Relaxed structures: P-4m2 InGaAs2(112) [zincblende (110)] on I-42d CuInSe2(110)

2 cells of InGaAs2(112) on 2 of CuInSe2(110), with [11-1] along [1-10]; the film is strained by −0.5% and −1.7% in the plane and +0.7% along its normal. The learned potential PET-MAD placed the film on the substrate, for up to three pairs of terminations. DFT then relaxed up to 6 Å on each side of the interface, with the rest of the substrate held and the rest of the film rigid, and the same atoms of each slab alone.

The interface (44 As, 22 Cu, 22 Ga, 44 In and 44 Se atoms), relaxed in r2SCAN+rVV10:
176
Lattice="4.7131 6.689 0 -9.4933 6.689 0 0 0 57.6" pbc="T T F"
Se -6.941 7.616 6.79
Se 0.162 7.616 6.79
Se -2.388 4.078 6.957
Se -4.778 10.767 6.957
In -9.012 6.515 7.661
In -1.908 6.515 7.661
Cu -6.826 9.763 7.678
Cu 0.277 9.763 7.678
Cu -6.184 6.815 8.899
Cu 0.919 6.815 8.899
Se -5.91 4.343 9.002
Se 1.193 4.343 9.002
In -1.187 3.265 9.103
In -3.577 9.954 9.103
Se -3.761 7.378 9.234
Se 3.342 7.378 9.234
Se -7.209 7.451 11.002
Se -0.106 7.451 11.002
In -4.744 3.377 11.126
In 2.359 3.377 11.126
Cu -2.399 6.683 11.109
Cu 4.705 6.683 11.109
Se -2.302 4.273 11.26
Se -4.692 10.962 11.26
Se -1.115 0.937 13.05
Se -3.506 7.626 13.05
Cu -1.195 3.345 13.174
In -5.942 6.689 13.174
In 1.161 6.689 13.174
Cu -3.585 10.034 13.174
Se 1.099 4.08 13.298
Se -1.291 10.769 13.298
Se -2.453 4.08 15.096
Se -4.843 10.769 15.096
In 0 0 15.22
Cu -4.747 3.344 15.22
Cu 2.357 3.344 15.22
In -2.39 6.689 15.22
Se -7.057 7.626 15.343
Se 0.046 7.626 15.343
Se -5.862 4.282 17.142
Se 1.241 4.282 17.142
In -1.195 3.345 17.265
Cu -5.942 6.689 17.265
Cu 1.161 6.689 17.265
In -3.585 10.034 17.265
Se -3.648 7.424 17.389
Se 3.455 7.424 17.389
Se -7.199 7.424 19.188
Se -0.096 7.424 19.188
Cu 0 0 19.311
In -4.747 3.344 19.311
In 2.357 3.344 19.311
Cu -2.39 6.689 19.311
Se -2.31 4.282 19.435
Se -4.701 10.971 19.435
Se -1.115 0.937 21.233
Se -3.506 7.626 21.233
Cu -1.195 3.345 21.357
In -5.942 6.689 21.357
In 1.161 6.689 21.357
Cu -3.585 10.034 21.357
Se 1.099 4.08 21.48
Se -1.291 10.769 21.48
Se -2.46 4.073 23.27
Se -4.851 10.773 23.277
In -9.483 6.696 23.398
In -2.379 6.682 23.386
Cu -7.134 10.019 23.391
Cu -0.037 10.031 23.404
Se -7.046 7.624 23.526
Se 0.047 7.632 23.531
Se -5.863 4.295 25.319
Se 1.251 4.3 25.294
In -1.168 3.332 25.41
In -3.557 10.005 25.404
Cu -5.938 6.704 25.473
Cu 1.154 6.695 25.459
Se -3.634 7.415 25.553
Se 3.443 7.423 25.557
Se -7.255 7.485 27.329
Cu -0.04 0.065 27.531
In 2.276 3.389 27.525
Se -2.451 4.398 27.467
Cu -2.33 6.857 27.529
Se 0.005 7.403 27.45
In -0.159 9.989 27.526
Se -4.719 11.014 27.558
As -3.594 7.671 29.335
As 3.511 7.419 29.451
In -1.327 3.291 29.639
As 1.019 4.409 29.556
In -6.016 6.822 29.557
Ga 1.152 6.861 29.591
As -1.347 10.896 29.649
Ga -3.653 10.053 29.66
As -0.12 7.688 31.533
As -4.864 11.046 31.548
Ga -0.172 0.126 31.589
In -2.583 6.828 31.565
Ga -4.867 3.435 31.673
In 2.212 3.421 31.66
As -2.556 4.224 31.73
As -7.314 7.52 31.709
As -1.285 0.977 33.627
As -6.044 4.324 33.643
Ga -1.347 3.424 33.73
Ga -6.091 6.775 33.723
In 0.992 6.782 33.713
In -3.76 10.107 33.72
As 0.982 4.19 33.821
As -3.754 7.516 33.8
As -2.491 4.306 35.727
As -7.238 7.65 35.727
Ga 2.192 3.412 35.816
Ga -2.554 6.756 35.816
In 4.534 6.762 35.813
In -0.213 10.107 35.813
As -0.223 7.514 35.903
As -4.97 10.858 35.903
As 1.042 4.28 37.822
As -3.704 7.625 37.822
In -1.393 3.392 37.908
In -6.139 6.737 37.908
Ga 0.979 6.731 37.912
Ga -3.767 10.075 37.912
As 3.31 7.488 37.998
As -1.436 10.833 37.998
As -0.171 7.599 39.917
As -4.917 10.943 39.917
In 2.141 3.367 40.003
In -2.606 6.711 40.003
Ga 4.513 6.705 40.007
Ga -0.234 10.05 40.007
As -2.616 4.118 40.093
As -7.362 7.462 40.093
As 3.363 7.573 42.013
As -1.384 10.918 42.013
Ga -1.413 3.335 42.102
Ga -6.16 6.679 42.102
In 0.928 6.685 42.099
In -3.819 10.03 42.099
As 0.918 4.092 42.188
As -3.829 7.437 42.188
As -2.563 4.203 44.108
As -7.31 7.548 44.108
Ga 2.12 3.309 44.198
Ga -2.626 6.654 44.198
In 4.461 6.66 44.194
In -0.285 10.004 44.194
As -0.295 7.411 44.284
As -5.042 10.756 44.284
As 1.015 4.152 46.239
As -3.732 7.497 46.239
In -1.438 3.303 46.263
In -6.185 6.648 46.263
Ga 0.921 6.611 46.268
Ga -3.826 9.955 46.268
As 3.252 7.394 46.384
As -1.494 10.739 46.384
As -0.242 7.508 48.267
As -4.989 10.852 48.267
As -2.687 4.026 48.448
Ga 4.438 6.612 48.435
As -7.434 7.37 48.448
Ga -0.309 9.957 48.435
In 2.06 3.282 48.519
In -2.687 6.627 48.519
Ga -1.14 2.981 49.996
Ga -5.886 6.325 49.996
In 1.24 6.395 50.057
In -3.507 9.739 50.057
As 3.581 7.34 50.64
As -1.166 10.684 50.64
As 0.912 3.94 50.821
As -3.835 7.284 50.821

The strained slab of P-4m2 InGaAs2(112) [zincblende (110)] alone (44 As, 22 Ga and 22 In atoms), relaxed in r2SCAN+rVV10:
88
Lattice="4.7131 6.689 0 -9.4933 6.689 0 0 0 35.84" pbc="T T F"
As 1.17 4.337 7.107
As -3.577 7.681 7.107
As 3.578 7.341 7.279
As -1.169 10.685 7.279
In -1.023 3.175 7.852
In -5.769 6.52 7.852
Ga 1.383 6.584 7.954
Ga -3.364 9.929 7.954
In 2.177 3.458 9.396
In -2.569 6.803 9.396
Ga -0.153 0.115 9.488
Ga -4.899 3.46 9.488
As -0.122 7.692 9.494
As -4.869 11.036 9.494
As -2.567 4.207 9.653
As -7.313 7.551 9.653
As -1.282 0.974 11.536
As -6.029 4.319 11.536
Ga -1.333 3.43 11.661
As 1.016 4.151 11.679
In 1 6.745 11.664
Ga -6.079 6.774 11.661
As -3.73 7.495 11.679
In -3.747 10.089 11.664
As -2.493 4.305 13.642
As -7.24 7.65 13.642
Ga 2.191 3.411 13.731
Ga -2.556 6.756 13.731
In 4.532 6.762 13.727
In -0.215 10.107 13.727
As -0.225 7.513 13.817
As -4.972 10.858 13.817
As 1.041 4.28 15.737
As -3.706 7.624 15.737
In -1.394 3.392 15.823
In -6.141 6.736 15.823
Ga 0.978 6.73 15.827
Ga -3.769 10.075 15.827
As 3.309 7.488 15.913
As -1.438 10.832 15.913
As -0.172 7.598 17.832
As -4.919 10.943 17.832
In 2.139 3.366 17.918
In -2.607 6.711 17.918
Ga 4.511 6.705 17.922
Ga -0.236 10.049 17.922
As -2.618 4.118 18.008
As -7.364 7.462 18.008
As 3.361 7.573 19.927
As -1.386 10.917 19.927
Ga -1.415 3.334 20.017
Ga -6.162 6.679 20.017
In 0.926 6.685 20.013
In -3.821 10.03 20.013
As 0.916 4.092 20.103
As -3.831 7.436 20.103
As -2.565 4.203 22.023
As -7.312 7.547 22.023
Ga 2.118 3.309 22.112
Ga -2.628 6.653 22.112
In 4.459 6.659 22.109
In -0.287 10.004 22.109
As -0.297 7.411 22.198
As -5.044 10.755 22.198
In -1.44 3.303 24.178
As 1.013 4.152 24.154
In -6.187 6.648 24.178
Ga 0.919 6.61 24.183
As -3.734 7.497 24.154
Ga -3.828 9.955 24.183
As 3.251 7.394 24.299
As -1.496 10.738 24.299
As -0.244 7.507 26.181
As -4.991 10.852 26.181
In 2.058 3.282 26.434
As -2.689 4.025 26.363
In -2.689 6.626 26.434
Ga 4.436 6.612 26.35
As -7.435 7.37 26.363
Ga -0.31 9.957 26.35
Ga -1.141 2.98 27.911
Ga -5.888 6.325 27.911
In 1.238 6.394 27.972
In -3.508 9.739 27.972
As 3.579 7.34 28.555
As -1.167 10.684 28.555
As 0.91 3.939 28.735
As -3.837 7.284 28.735
